Relaxed structures from a DFT study of interstitial Ti in GaAs (F-43m)

They can include metastable forms and reference structures, such as a clean host or a free molecule. Learned potentials proposed many of the starting structures, and made any amorphous part.

A periodic cell (As128Ga128Ti, charge +2, net moment 2 μB), relaxed in HSE06:
257
Lattice="-11.3671 11.3671 11.3671 11.3671 -11.3671 11.3671 11.3671 11.3671 -11.3671" pbc="T T T"
Ga 8.506 11.336 -8.493
As 7.103 7.103 -7.104
As 9.95 9.935 -7.093
As 7.104 12.79 -7.098
Ga 11.358 5.689 -5.687
Ga 8.518 8.52 -5.678
Ga 5.679 11.364 -5.676
As 7.104 4.262 -4.264
As 12.778 4.263 -4.262
As 4.265 7.103 -4.261
As 9.942 7.103 -4.261
As 15.615 7.116 -4.274
As 7.103 9.946 -4.261
As 4.268 12.794 -4.26
Ga 14.188 5.709 -2.868
Ga 5.686 2.842 -2.841
Ga 11.354 2.843 -2.841
Ga 2.851 5.683 -2.841
Ga 8.52 5.684 -2.842
Ga 5.683 8.526 -2.839
Ga 11.358 8.529 -2.848
Ga 2.853 11.378 -2.835
Ga 8.522 11.367 -2.841
Ga 5.685 14.211 -2.837
Ga 2.841 17.048 -2.84
As 1.422 1.428 -1.423
As 7.103 1.42 -1.42
As 12.781 1.423 -1.421
As 4.265 4.263 -1.421
As 9.94 4.264 -1.422
As 15.61 4.264 -1.421
As 1.423 7.099 -1.419
As 7.104 7.105 -1.42
As 12.778 7.103 -1.421
As 4.262 9.946 -1.419
As 9.944 9.947 -1.421
As 1.42 12.788 -1.419
As 7.103 12.787 -1.42
As 4.261 15.629 -1.42
As 1.421 18.47 -1.421
Ga 11.359 -0.003 0.005
Ga 17.024 -0.016 0.026
Ga 2.85 2.843 -0.001
Ga 8.52 2.844 -0.002
Ga 14.192 2.816 0.026
Ga 0 5.702 0.018
Ga 5.686 5.683 0
Ga 11.354 5.683 -0.001
Ga 2.846 8.527 0.006
Ga 8.524 8.527 -0.001
Ga 0.001 11.372 0.006
Ga 5.685 11.366 0.001
Ga 2.84 14.21 0.001
Ga 0.001 17.049 -0.001
Ga 19.981 2.713 0.129
Ga 16.918 5.773 0.132
As 7.102 -1.421 1.421
As 4.264 1.422 1.42
As 9.943 1.427 1.415
As 15.615 1.407 1.435
As 1.422 4.264 1.415
As 7.103 4.262 1.422
As 12.78 4.264 1.42
As -1.41 7.116 1.435
As 4.265 7.102 1.418
As 9.942 7.103 1.421
As 1.423 9.949 1.42
As 7.105 9.948 1.422
As 4.263 12.789 1.419
As 1.422 15.631 1.422
As -1.422 18.468 1.42
As -1.343 1.35 1.492
Ga 2.845 0.004 2.838
Ga 8.518 0.011 2.831
Ga 5.682 2.843 2.843
Ga 11.359 2.837 2.845
Ga 2.845 5.69 2.842
Ga 8.523 5.681 2.842
Ga 5.688 8.519 2.835
Ga 11.362 8.521 2.838
Ga -2.836 11.371 2.842
Ga 2.845 11.371 2.838
Ga 8.531 11.367 2.838
Ga -0.007 14.214 2.835
Ga 5.684 14.21 2.833
Ga 2.841 17.057 2.838
Ga -0.005 19.888 2.838
Ga 14.19 -0.018 2.86
Ga 17.024 2.816 2.858
Ga 0.034 2.865 2.877
Ga -2.817 5.709 2.861
Ga 14.176 5.664 2.874
Ga 0.016 8.541 2.859
As 9.952 -1.402 4.243
As 4.263 -1.418 4.26
As 15.632 -1.423 4.265
As 1.433 1.417 4.275
As 7.102 1.421 4.263
As 12.785 1.424 4.266
As -1.422 4.263 4.272
As 4.261 4.264 4.261
As 9.944 4.262 4.263
As 15.631 4.263 4.27
As -4.263 7.104 4.272
As 1.423 7.103 4.266
As 7.104 7.103 4.262
As 12.776 7.109 4.275
As -1.423 9.949 4.266
As 4.258 9.934 4.251
As 9.944 9.943 4.26
As -4.262 12.786 4.261
As 1.408 12.784 4.251
As 7.106 12.794 4.261
As -1.423 15.63 4.262
As 4.268 15.631 4.261
As 1.417 18.47 4.26
Ga 8.5 -2.796 5.637
Ga 5.706 11.333 5.649
Ga 2.807 14.232 5.649
Ga 5.665 -5.665 5.682
Ga 2.824 -2.826 5.667
Ga 14.215 -2.845 5.687
Ga -0.005 0.004 5.688
Ga 5.677 0.005 5.683
Ga 11.363 0.007 5.687
Ga -2.843 2.843 5.696
Ga 2.848 2.847 5.69
Ga 8.522 2.842 5.683
Ga 14.205 2.837 5.691
Ga -5.683 5.683 5.696
Ga 0.003 5.689 5.692
Ga 5.684 5.682 5.682
Ga 11.36 5.677 5.69
Ga -2.836 8.529 5.693
Ga 2.845 8.521 5.688
Ga 8.531 8.517 5.68
Ga -5.679 11.374 5.69
Ga -0.005 11.371 5.688
Ga -2.843 14.21 5.682
Ga -5.684 17.048 5.683
As 10.052 -4.156 6.998
As 4.191 12.717 7.027
As 7.118 -7.09 7.127
As 12.79 -7.106 7.11
As 1.417 -1.418 7.106
As 7.103 -1.418 7.11
As 12.807 -1.402 7.099
As -1.422 1.421 7.108
As 4.265 1.423 7.107
As 9.944 1.424 7.106
As -4.262 4.264 7.11
As 1.421 4.263 7.106
As 7.103 4.262 7.104
As 12.787 4.262 7.106
As -7.105 7.104 7.108
As -1.423 7.103 7.109
As 4.262 7.101 7.105
As 9.944 7.101 7.106
As -4.263 9.947 7.106
As 1.409 9.935 7.101
As 7.104 9.937 7.105
As -7.102 12.791 7.107
As -1.425 12.788 7.105
As 9.957 12.774 7.093
Ga 8.684 -5.527 8.365
Ga 5.555 14.081 8.436
Ga 5.666 -2.842 8.507
Ga 2.841 0.004 8.519
Ga 8.524 0.01 8.526
Ga 0.001 2.843 8.526
Ga 5.684 2.845 8.526
Ga 11.367 2.842 8.529
Ga -2.842 5.684 8.53
Ga 2.841 5.682 8.528
Ga 8.525 5.679 8.525
Ga -5.683 8.527 8.527
Ga -0.006 8.52 8.532
Ga 5.684 8.513 8.526
Ga 11.37 8.517 8.52
Ga 2.809 11.336 8.545
Ga 8.551 11.348 8.499
Ga -2.844 11.367 8.528
Ga 11.413 -2.795 8.551
Ti 7.117 -7.088 9.933
As 9.921 -7.09 9.932
As 7.118 -4.289 9.932
As 4.269 -1.419 9.944
As 9.94 -1.418 9.948
As 1.422 1.419 9.945
As 7.104 1.424 9.946
As -1.42 4.262 9.946
As 4.261 4.262 9.947
As 9.947 4.262 9.947
As -4.264 7.105 9.947
As 1.42 7.103 9.947
As 7.105 7.099 9.945
As -7.107 9.948 9.945
As -1.423 9.946 9.947
As 4.264 9.94 9.945
As 9.945 9.938 9.946
As 7.105 12.77 9.946
Ga 2.806 -2.806 11.344
Ga -11.333 11.333 11.344
Ga 8.542 -2.842 11.385
Ga -0.007 0.007 11.362
Ga 5.684 0.009 11.366
Ga -2.843 2.842 11.364
Ga 2.84 2.841 11.365
Ga 8.524 2.845 11.367
Ga -5.684 5.683 11.364
Ga 0 5.68 11.367
Ga 5.685 5.678 11.365
Ga -8.519 8.519 11.362
Ga -2.845 8.526 11.367
Ga 2.838 8.518 11.372
Ga 8.524 8.513 11.366
Ga -5.685 11.366 11.365
As 7.104 -7.103 12.806
As 1.408 -1.409 12.792
As 7.106 -1.419 12.782
As -1.424 1.424 12.785
As 4.263 1.423 12.787
As 9.943 1.424 12.785
As -4.263 4.263 12.785
As 1.42 4.261 12.788
As 7.103 4.262 12.789
As -7.102 7.102 12.785
As -1.423 7.103 12.785
As 4.268 7.102 12.782
As -9.935 9.934 12.792
As 1.418 9.944 12.785
As 7.105 9.94 12.786
As 4.19 -4.183 12.861
Ga 5.706 -2.806 14.244
Ga 2.845 0.004 14.205
Ga 0.001 2.836 14.204
Ga 5.685 2.841 14.21
Ga -2.843 5.683 14.199
Ga 2.853 5.677 14.197
Ga 8.522 5.682 14.209
Ga -5.69 8.527 14.204
Ga -0.004 8.522 14.202
Ga 5.679 8.518 14.212
As 4.258 -1.408 15.642
As 1.423 1.422 15.627
As -1.426 4.261 15.627
As 4.262 4.261 15.63
As -4.265 7.099 15.627
As 1.44 7.11 15.61
Ga 0.016 -0.017 17.034
Ga -2.824 2.824 17.05
Ga 2.846 2.836 17.049
Ga 0.046 5.659 17.005
Ga 2.845 -2.846 17.055
As 1.423 -1.424 18.473
Ga 2.845 0 19.886
Ga 0 2.824 19.874

A periodic cell (As128Ga128Ti, charge +1, net moment 3 μB), relaxed in HSE06:
257
Lattice="-11.3671 11.3671 11.3671 11.3671 -11.3671 11.3671 11.3671 11.3671 -11.3671" pbc="T T T"
Ga 8.528 11.369 -8.528
As 9.947 9.948 -7.106
As 7.115 12.785 -7.094
Ga 11.353 5.697 -5.687
Ga 8.515 8.535 -5.693
Ga 5.681 11.369 -5.68
As 7.099 4.265 -4.261
As 4.26 7.102 -4.26
As 9.938 7.113 -4.271
As 7.102 9.948 -4.262
As 4.262 12.789 -4.261
As 4.26 18.469 -4.261
Ga 8.521 5.697 -2.855
Ga 14.31 5.785 -2.943
Ga 11.353 8.529 -2.855
Ga 5.678 2.842 -2.841
Ga 2.839 5.683 -2.841
Ga 5.678 8.528 -2.845
Ga 2.84 11.367 -2.842
Ga 8.523 11.372 -2.845
Ga 5.683 14.211 -2.841
Ga 2.84 17.05 -2.84
As 1.42 1.421 -1.421
As 7.099 1.422 -1.418
As 18.476 1.422 -1.424
As 4.261 4.263 -1.421
As 9.93 4.263 -1.421
Ti 12.788 4.263 -1.421
As 15.645 4.263 -1.421
As 1.42 7.104 -1.421
As 7.099 7.103 -1.424
As 12.788 7.12 -1.421
As 4.261 9.947 -1.422
As 9.947 9.951 -1.424
As 1.421 12.788 -1.421
As 7.103 12.789 -1.422
As 4.262 15.63 -1.421
As 1.42 18.471 -1.421
Ga 0 0 -0.002
Ga 5.678 -0.002 0.003
Ga 11.353 -0.004 0.013
Ga 2.839 2.843 -0.001
Ga 8.521 2.828 0.014
Ga 0.002 5.683 -0.001
Ga 5.678 5.683 0
Ga 2.841 8.525 -0.002
Ga 8.497 8.553 -0.018
Ga 0.001 11.367 0
Ga 5.677 11.373 -0.004
Ga 2.84 14.21 -0.002
Ga 0.001 17.05 -0.002
Ga 14.31 2.741 0.102
Ga 11.265 5.785 0.101
As 1.42 -1.42 1.42
As -1.419 1.422 1.42
As 4.26 1.423 1.419
As 9.938 1.413 1.429
As 1.42 4.263 1.421
As 7.099 4.26 1.42
As 12.788 4.263 1.437
As -1.419 7.102 1.418
As 4.26 7.104 1.42
As 1.421 9.946 1.42
As 7.093 9.957 1.424
As -1.42 12.789 1.419
As 4.26 12.79 1.419
As 1.42 15.63 1.419
As -1.419 18.469 1.419
As 15.693 1.357 1.484
As 9.882 7.168 1.485
Ga 2.837 0.006 2.836
Ga 0 2.844 2.842
Ga 5.678 2.839 2.844
Ga 11.353 2.828 2.846
Ga -2.837 5.687 2.844
Ga 2.841 5.682 2.842
Ga 14.222 5.697 2.846
Ga 0.003 8.519 2.836
Ga 5.68 8.523 2.84
Ga -2.84 11.369 2.838
Ga 2.845 11.365 2.837
Ga 8.527 11.371 2.84
Ga 0 14.209 2.837
Ga 5.685 14.206 2.837
Ga 2.841 17.05 2.837
Ga -0.004 19.895 2.837
Ga 8.515 -0.01 2.851
Ga 14.19 -0.027 2.869
Ga 17.078 2.86 2.869
Ga 8.497 5.666 2.869
Ga 11.385 8.553 2.869
As 12.787 -4.264 4.263
As 4.265 -1.41 4.252
As 9.947 -1.423 4.265
As 15.632 -1.431 4.273
As 1.42 1.422 4.262
As 7.102 1.422 4.265
As 12.785 1.422 4.268
As -1.42 4.264 4.263
As 4.261 4.262 4.263
As 9.947 4.26 4.268
As 15.628 4.265 4.268
As -4.261 7.104 4.265
As 1.421 7.103 4.262
As 7.093 7.107 4.273
As 12.79 7.103 4.268
As -1.424 9.936 4.252
As 4.261 9.944 4.261
As 9.943 9.957 4.273
As 1.423 12.789 4.258
As 7.106 12.789 4.261
As -1.42 15.633 4.258
As 4.261 15.627 4.258
As 1.418 18.47 4.258
Ga 11.367 -5.685 5.684
Ga 17.045 -5.68 5.681
Ga 2.823 -2.814 5.656
Ga 8.528 -2.844 5.686
Ga 14.205 -2.848 5.69
Ga -0.004 0.005 5.681
Ga 5.681 0.004 5.686
Ga 11.363 -0.002 5.689
Ga -2.836 2.846 5.69
Ga 2.84 2.842 5.684
Ga 8.523 2.839 5.689
Ga 14.208 2.842 5.689
Ga -5.682 5.687 5.689
Ga 0.001 5.683 5.684
Ga 5.677 5.68 5.69
Ga 11.367 5.683 5.689
Ga -2.84 8.522 5.686
Ga 2.845 8.52 5.681
Ga 8.527 8.523 5.687
Ga 0.018 11.34 5.656
Ga -5.687 11.369 5.686
Ga 5.693 11.358 5.674
Ga -2.87 14.227 5.656
Ga 2.855 14.196 5.68
As 4.326 -4.199 7.041
As -1.485 12.725 7.041
As 7.109 -7.107 7.106
As 12.788 -7.104 7.105
As 9.948 -4.263 7.105
As 1.418 -1.416 7.106
As 7.115 -1.41 7.102
As 12.787 -1.421 7.106
As -1.419 1.423 7.107
As 4.261 1.423 7.105
As 9.948 1.423 7.107
As -4.262 4.264 7.106
As 1.42 4.263 7.105
As 7.103 4.262 7.106
As 12.788 4.263 7.106
As -1.42 7.103 7.105
As 4.26 7.103 7.107
As 9.947 7.104 7.106
As -4.274 9.936 7.102
As 1.423 9.941 7.106
As 7.106 9.944 7.105
As -7.107 12.789 7.105
As 4.27 12.78 7.096
As 1.42 15.63 7.089
Ga -0.102 14.107 8.424
Ga 11.369 -8.524 8.526
Ga 8.53 -5.684 8.526
Ga 5.711 -2.814 8.543
Ga 11.367 -2.842 8.527
Ga 2.841 0.005 8.526
Ga 8.531 0.006 8.529
Ga 0.001 2.844 8.526
Ga 5.683 2.842 8.527
Ga 11.368 2.843 8.527
Ga -2.842 5.683 8.527
Ga 2.84 5.682 8.526
Ga 8.525 5.682 8.526
Ga -5.69 8.519 8.529
Ga 0 8.52 8.526
Ga 5.685 8.521 8.522
Ga 11.368 8.525 8.526
Ga -2.87 11.34 8.543
Ga -8.526 11.367 8.527
Ga 2.855 11.363 8.512
Ga 8.53 11.365 8.522
Ga 5.687 14.196 8.512
As 9.947 -7.104 9.946
As 7.109 -4.264 9.949
As 4.261 -1.416 9.949
As 9.947 -1.42 9.947
As 1.42 1.423 9.946
As 7.105 1.422 9.947
As -1.421 4.263 9.946
As 4.262 4.263 9.946
As 9.946 4.263 9.946
As -4.264 7.103 9.947
As 1.42 7.103 9.946
As 7.105 7.103 9.945
As -7.106 9.946 9.947
As -1.42 9.941 9.949
As 4.261 9.941 9.944
As 9.947 9.946 9.945
As 1.421 12.772 9.946
Ga 5.711 11.34 11.349
Ga 8.53 -8.525 11.367
Ga 5.687 -5.67 11.381
Ga 2.855 -2.838 11.381
Ga 8.53 -2.839 11.37
Ga 0 0.005 11.367
Ga 5.685 0.005 11.37
Ga -2.842 2.842 11.365
Ga 2.84 2.844 11.366
Ga 8.525 2.844 11.367
Ga -5.684 5.682 11.367
Ga 0.001 5.682 11.366
Ga 5.683 5.683 11.365
Ga -8.527 8.525 11.367
Ga -2.844 8.52 11.37
Ga 2.841 8.52 11.367
Ga 8.531 8.519 11.363
As 7.109 -7.102 12.787
As 4.27 -4.254 12.796
As 1.423 -1.416 12.787
As 7.106 -1.419 12.787
As -1.42 1.423 12.787
As 4.26 1.423 12.786
As -4.262 4.262 12.787
As 1.421 4.263 12.788
As 7.104 4.264 12.787
As -7.106 7.104 12.786
As -1.419 7.102 12.786
As 4.262 7.103 12.787
As -4.265 9.944 12.787
As 1.418 9.941 12.787
As 7.115 9.936 12.791
Ga 5.693 -2.832 14.218
Ga 2.845 0.005 14.211
Ga 0.001 2.842 14.209
Ga 5.677 2.846 14.203
Ga -2.836 5.68 14.203
Ga 2.84 5.683 14.209
Ga 8.523 5.687 14.204
Ga -5.686 8.523 14.205
Ga -0.004 8.521 14.211
Ga 5.681 8.522 14.207
As 4.261 -1.419 15.632
As 1.421 1.422 15.63
As 7.093 1.418 15.619
As -1.42 4.262 15.629
As 4.261 4.264 15.629
As -4.253 7.107 15.619
As 7.102 7.104 15.628
Ga -2.837 2.839 17.048
Ga -5.656 5.665 17.023
Ga 2.845 -2.839 17.056
Ga 0.004 0.006 17.057
Ga 2.841 2.844 17.051
As 1.421 -1.42 18.473
As -1.419 1.423 18.474

A periodic cell (As128Ga128Ti, charge +2, net moment 2 μB), relaxed in DD-r2SCAN (8.6% exact exchange):
257
Lattice="-11.3151 11.3151 11.3151 11.3151 -11.3151 11.3151 11.3151 11.3151 -11.3151" pbc="T T T"
Ga 8.468 11.285 -8.456
As 7.07 7.071 -7.071
As 9.904 9.89 -7.061
As 7.072 12.731 -7.064
Ga 11.305 5.664 -5.662
Ga 8.479 8.481 -5.652
Ga 5.652 11.312 -5.649
As 15.543 7.084 -4.254
As 7.071 4.243 -4.244
As 12.719 4.244 -4.243
As 4.245 7.071 -4.242
As 9.896 7.071 -4.242
As 7.07 9.901 -4.241
As 4.248 12.736 -4.241
Ga 14.12 5.685 -2.855
Ga 5.66 2.83 -2.828
Ga 11.302 2.83 -2.828
Ga 2.838 5.657 -2.828
Ga 8.481 5.659 -2.829
Ga 5.657 8.487 -2.825
Ga 11.305 8.492 -2.835
Ga 2.839 11.327 -2.822
Ga 8.483 11.316 -2.827
Ga 5.659 14.147 -2.824
Ga 2.828 16.97 -2.827
As 1.416 1.421 -1.416
As 7.07 1.414 -1.414
As 12.721 1.416 -1.415
As 4.246 4.244 -1.414
As 9.895 4.245 -1.416
As 15.531 4.245 -1.415
As 1.417 7.068 -1.413
As 7.071 7.073 -1.413
As 12.719 7.073 -1.415
As 4.243 9.901 -1.413
As 9.898 9.902 -1.414
As 1.413 12.73 -1.412
As 7.071 12.729 -1.413
As 4.242 15.558 -1.413
As 1.414 18.385 -1.414
Ga 5.656 0 -0.002
Ga 11.306 -0.003 0.005
Ga 16.945 -0.019 0.027
Ga 2.837 2.831 -0.001
Ga 8.481 2.832 -0.002
Ga 14.124 2.802 0.027
Ga 0.002 5.677 0.019
Ga 5.66 5.657 0
Ga 11.302 5.657 -0.001
Ga 2.834 8.489 0.007
Ga 8.484 8.488 -0.001
Ga 0.001 11.321 0.007
Ga 5.659 11.315 0.001
Ga 2.827 14.146 0.001
Ga 0 16.972 -0.001
Ga 19.884 2.703 0.127
Ga 16.844 5.741 0.128
As 7.069 -1.414 1.414
As 4.244 1.416 1.413
As 9.897 1.421 1.409
As 15.544 1.401 1.428
As 1.416 4.245 1.409
As 7.07 4.243 1.415
As 12.721 4.245 1.414
As -1.404 7.084 1.429
As 4.245 7.07 1.412
As 9.896 7.071 1.414
As 1.416 9.904 1.414
As 7.072 9.903 1.416
As 4.244 12.731 1.413
As 1.415 15.56 1.416
As -1.416 18.384 1.414
As -1.34 1.347 1.482
Ga 2.832 0.004 2.825
Ga 8.479 0.012 2.817
Ga 14.125 -0.017 2.847
Ga 5.656 2.831 2.83
Ga 11.306 2.825 2.832
Ga 16.945 2.802 2.848
Ga 2.832 5.665 2.83
Ga 8.484 5.655 2.829
Ga 0.015 8.503 2.846
Ga 5.662 8.481 2.823
Ga 11.31 8.483 2.825
Ga -2.823 11.32 2.829
Ga 2.832 11.32 2.825
Ga 8.492 11.315 2.824
Ga -0.007 14.15 2.823
Ga 5.658 14.146 2.82
Ga 2.827 16.98 2.824
Ga -0.005 19.798 2.825
Ga 0.033 2.852 2.862
Ga 14.113 5.64 2.859
Ga -2.803 5.685 2.852
As 4.243 -1.411 4.241
As 9.906 -1.394 4.224
As 15.56 -1.417 4.246
As 7.069 1.415 4.244
As 12.726 1.418 4.246
As 4.241 4.245 4.242
As 9.898 4.243 4.244
As 1.417 7.072 4.247
As 7.071 7.07 4.243
As -1.416 9.904 4.247
As 4.239 9.89 4.232
As 9.899 9.898 4.24
As -4.243 12.728 4.242
As 1.402 12.727 4.232
As 7.073 12.736 4.241
As -1.417 15.559 4.243
As 4.248 15.56 4.241
As 1.41 18.387 4.24
As 1.425 1.412 4.255
As -1.415 4.244 4.253
As 15.558 4.245 4.251
As -4.244 7.073 4.253
As 12.718 7.076 4.254
Ga 2.811 -2.812 5.642
Ga 8.461 -2.782 5.612
Ga 5.679 11.282 5.624
Ga 2.795 14.167 5.624
Ga 5.638 -5.638 5.655
Ga 14.15 -2.832 5.661
Ga -0.005 0.005 5.662
Ga 5.65 0.006 5.656
Ga 11.311 0.008 5.661
Ga -2.83 2.83 5.67
Ga 2.834 2.835 5.664
Ga 8.482 2.829 5.657
Ga 14.14 2.825 5.666
Ga -5.657 5.657 5.67
Ga 0.004 5.664 5.667
Ga 5.658 5.657 5.656
Ga 11.309 5.652 5.663
Ga -2.823 8.492 5.667
Ga 2.832 8.483 5.662
Ga 8.492 8.477 5.653
Ga -5.653 11.322 5.664
Ga -0.005 11.32 5.662
Ga -2.831 14.145 5.656
Ga -5.658 16.97 5.657
As 10.005 -4.138 6.967
As 4.175 12.663 6.997
As 7.087 -7.055 7.09
As 12.732 -7.073 7.076
As 1.41 -1.411 7.073
As 7.07 -1.41 7.076
As 12.748 -1.394 7.066
As -1.416 1.415 7.076
As 4.245 1.418 7.074
As 9.899 1.418 7.073
As -4.243 4.245 7.077
As 1.414 4.244 7.074
As 7.07 4.243 7.071
As 12.728 4.243 7.074
As -7.072 7.071 7.076
As -1.416 7.071 7.076
As 4.243 7.069 7.073
As 9.899 7.068 7.073
As -4.244 9.902 7.074
As 1.403 9.89 7.068
As 7.072 9.891 7.072
As -7.07 12.733 7.074
As -1.419 12.73 7.073
As 9.911 12.716 7.061
Ga 8.643 -5.501 8.328
Ga 5.531 14.018 8.403
Ga 5.639 -2.826 8.467
Ga 11.36 -2.782 8.511
Ga 2.828 0.005 8.48
Ga 8.485 0.01 8.487
Ga 0.001 2.83 8.488
Ga 5.657 2.833 8.487
Ga 11.315 2.829 8.49
Ga -2.829 5.659 8.491
Ga 2.828 5.657 8.489
Ga 8.486 5.653 8.486
Ga -5.657 8.488 8.488
Ga -0.006 8.482 8.493
Ga 5.658 8.475 8.487
Ga 11.319 8.477 8.48
Ga -2.831 11.316 8.489
Ga 2.798 11.285 8.505
Ga 8.512 11.293 8.46
Ti 7.087 -7.055 9.885
As 9.881 -7.055 9.885
As 7.087 -4.263 9.885
As 4.249 -1.412 9.899
As 9.896 -1.41 9.902
As 1.415 1.413 9.9
As 7.071 1.418 9.901
As -1.414 4.243 9.901
As 4.242 4.243 9.901
As 9.901 4.243 9.902
As -4.245 7.073 9.901
As 1.413 7.071 9.902
As 7.072 7.067 9.9
As -7.074 9.903 9.9
As -1.417 9.901 9.902
As 4.243 9.894 9.9
As 9.9 9.891 9.901
As 7.072 12.704 9.9
Ga 2.795 -2.794 11.293
Ga 8.505 -2.826 11.333
Ga -0.007 0.007 11.31
Ga 5.658 0.009 11.314
Ga -2.83 2.83 11.312
Ga 2.827 2.828 11.313
Ga 8.485 2.833 11.315
Ga -5.658 5.657 11.312
Ga 0 5.655 11.315
Ga 5.659 5.653 11.313
Ga -8.481 8.481 11.31
Ga -2.833 8.487 11.315
Ga 2.825 8.479 11.32
Ga 8.485 8.475 11.314
Ga -11.282 11.282 11.293
As 1.402 -1.402 12.733
As 7.073 -1.412 12.724
As -1.417 1.418 12.727
As 4.244 1.416 12.728
As 9.898 1.418 12.727
As -4.244 4.244 12.726
As 1.413 4.242 12.729
As 7.071 4.243 12.73
As -7.07 7.07 12.727
As -1.416 7.071 12.727
As 4.248 7.07 12.724
As -9.89 9.89 12.733
As 1.411 9.899 12.727
As 7.072 9.894 12.729
As 7.072 -7.07 12.756
As 4.175 -4.167 12.797
Ga 2.832 0.004 14.14
Ga 0.001 2.823 14.138
Ga 5.659 2.828 14.145
Ga -2.83 5.657 14.134
Ga 2.84 5.651 14.133
Ga 8.483 5.657 14.144
Ga -5.665 8.489 14.138
Ga -0.004 8.483 14.137
Ga 5.652 8.479 14.147
Ga 5.679 -2.794 14.177
As 1.433 7.078 15.539
As 4.239 -1.402 15.57
As 1.416 1.415 15.556
As -1.419 4.242 15.555
As 4.243 4.242 15.559
As -4.245 7.068 15.555
Ga 0.045 5.634 16.927
Ga 2.832 -2.832 16.977
Ga 0.015 -0.017 16.957
Ga -2.81 2.811 16.97
Ga 2.834 2.823 16.971
As 1.417 -1.417 18.388
Ga 2.832 0 19.795
Ga 0.002 2.811 19.782
